Relaxed point defects in ZnLiAlSb2 (P-4m2)

Each is one defect in a periodic cell, named by the atoms that it adds and removes. Nearby atoms may have rearranged, and its site needn't be the most stable one. Unless it was free, the lattice is the bulk crystal's, which may come from another functional.

One interstitial H atom (Al10HLi10Sb20Zn10, charge +1), loosely relaxed in r2SCAN:
51
Lattice="4.3839 8.7677 -6.3435 4.3839 8.7677 6.3435 8.7677 -4.3839 -6.3435" pbc="T T T"
H 13.136 5.166 -11.481
Al 10.953 2.217 -9.504
Al 10.85 6.611 -9.403
Sb 10.972 4.385 -7.93
Sb 10.943 8.797 -7.888
Sb 15.353 8.792 -7.899
Zn 8.768 0.053 -6.477
Li 6.57 2.186 -6.323
Li 10.969 2.189 -6.314
Zn 8.769 4.357 -6.324
Zn 13.153 4.391 -6.308
Li 6.624 6.558 -6.317
Li 10.97 6.58 -6.305
Zn 8.774 8.755 -6.259
Zn 13.148 8.77 -6.299
Li 10.957 10.997 -6.305
Li 15.311 10.964 -6.291
Sb 8.765 2.141 -4.707
Sb 4.396 6.52 -4.703
Sb 8.779 6.541 -4.693
Sb 13.159 6.573 -4.697
Sb 8.765 10.966 -4.701
Sb 13.142 10.955 -4.691
Sb 8.759 -1.901 -4.505
Al 10.958 2.178 -3.157
Al 10.97 6.577 -3.158
Al 6.571 2.194 -3.14
Al 6.592 6.587 -3.146
Al 6.661 10.99 -3.064
Al 10.953 10.973 -3.149
Sb 2.252 0.003 -1.599
Sb 2.233 4.395 -1.62
Sb 6.581 4.391 -1.596
Sb 10.906 4.379 -1.608
Sb 6.567 8.769 -1.586
Sb 10.924 8.767 -1.618
Sb 10.966 13.147 -1.592
Zn 8.769 17.209 -0.252
Li 2.18 2.234 0.026
Zn 4.397 4.392 0.031
Li 6.569 6.571 0.025
Li 10.958 6.6 0.023
Zn 8.758 8.773 0.03
Li 6.582 10.96 0.04
Zn 8.784 13.123 0.018
Zn 8.743 4.376 0.052
Sb 4.385 6.581 1.645
Sb 8.759 6.577 1.634
Sb 8.775 10.949 1.645
Al 6.571 6.568 3.194
Al 6.577 10.969 3.184

One interstitial H atom (Al10HLi10Sb20Zn10, charge -1), loosely relaxed in r2SCAN:
51
Lattice="4.3839 8.7677 -6.3435 4.3839 8.7677 6.3435 8.7677 -4.3839 -6.3435" pbc="T T T"
Al 10.924 2.206 -9.528
Al 10.962 6.568 -9.496
Sb 10.937 0.01 -7.956
Sb 10.979 8.786 -7.992
Sb 10.958 4.379 -7.923
Li 15.312 10.841 -6.454
Li 10.981 6.624 -6.353
Zn 8.833 8.772 -6.361
Zn 13.193 8.767 -6.408
Zn 8.748 0.009 -6.335
Li 6.545 2.194 -6.307
Li 10.96 2.182 -6.313
Zn 8.752 4.374 -6.33
Li 6.55 6.543 -6.32
Zn 13.056 4.385 -6.179
Sb 8.717 -2.206 -4.755
Sb 4.307 6.579 -4.761
Sb 8.815 10.954 -4.764
Sb 13.137 10.958 -4.759
Sb 8.753 2.189 -4.725
Sb 8.786 6.585 -4.748
Sb 13.119 6.615 -4.67
H 6.563 8.767 -4.192
Al 6.546 7.19 -3.378
Al 6.572 10.335 -3.397
Al 10.96 10.942 -3.183
Al 10.922 2.122 -3.139
Al 6.577 2.267 -3.139
Al 10.919 6.584 -3.148
Sb 6.561 4.533 -1.757
Sb 6.557 13.001 -1.761
Sb 2.174 -0.007 -1.569
Sb 10.903 4.363 -1.646
Sb 10.922 8.768 -1.577
Sb 10.951 13.132 -1.608
Sb 6.553 8.781 -1.265
Li 6.586 2.309 -0.111
Zn 4.422 4.398 -0.069
Zn 8.688 4.387 -0.062
Zn 8.691 13.138 -0.067
Li 2.185 2.209 0.02
Zn 13.045 4.373 -0.018
Li 10.908 6.522 -0.007
Li 6.56 6.446 0.056
Li 6.565 11.128 0.088
Zn 8.812 8.769 0.161
Sb 4.358 6.536 1.665
Sb 8.763 6.536 1.667
Sb 8.763 10.992 1.671
Al 6.556 6.583 3.206
Al 6.556 10.943 3.207

One interstitial H atom (Al10HLi10Sb20Zn10, atomic moments summing to 0.5 μB), loosely relaxed in r2SCAN:
51
Lattice="4.3839 8.7677 -6.3435 4.3839 8.7677 6.3435 8.7677 -4.3839 -6.3435" pbc="T T T"
Al 10.946 2.147 -9.48
Al 10.879 6.596 -9.417
Sb 10.982 4.361 -7.938
Sb 10.913 8.792 -7.868
Zn 8.757 0.171 -6.413
Li 10.976 2.161 -6.312
Zn 8.773 4.451 -6.347
Li 6.579 6.53 -6.337
Li 10.963 6.553 -6.311
Zn 8.734 8.81 -6.287
Zn 13.149 8.769 -6.301
Li 10.934 10.984 -6.279
Li 15.33 10.979 -6.282
H 8.782 -3.19 -5.733
Sb 8.759 2.305 -4.72
Sb 4.39 6.568 -4.696
Sb 8.761 6.619 -4.705
Sb 13.147 6.569 -4.69
Sb 13.135 10.938 -4.683
Sb 8.718 10.985 -4.716
Sb 8.77 -1.419 -4.224
Al 10.961 2.139 -3.171
Al 6.568 2.176 -3.14
Al 10.944 6.543 -3.149
Al 6.578 6.581 -3.146
Al 10.92 10.895 -3.143
Al 6.643 10.99 -3.051
Sb 2.265 -0.078 -1.665
Sb 10.891 4.318 -1.66
Sb 2.209 4.327 -1.562
Sb 6.566 4.374 -1.603
Sb 10.931 8.701 -1.566
Sb 6.579 8.754 -1.576
Sb 10.97 13.113 -1.606
Sb 6.631 13.174 -1.513
Zn 8.757 4.337 0.007
Zn 4.386 4.395 0.034
Li 6.586 6.542 0.03
Zn 8.765 8.745 0.043
Zn 4.387 8.764 0.037
Li 6.565 10.94 0.043
Li 10.936 10.922 0.01
Zn 8.811 13.152 0.067
Li 1.74 1.966 0.19
Li 11.453 6.361 0.168
Sb 8.826 6.528 1.572
Sb 4.401 6.574 1.641
Sb 8.768 10.936 1.651
Al 6.633 6.504 3.142
Al 6.57 10.924 3.203
Zn 4.389 8.519 6.105
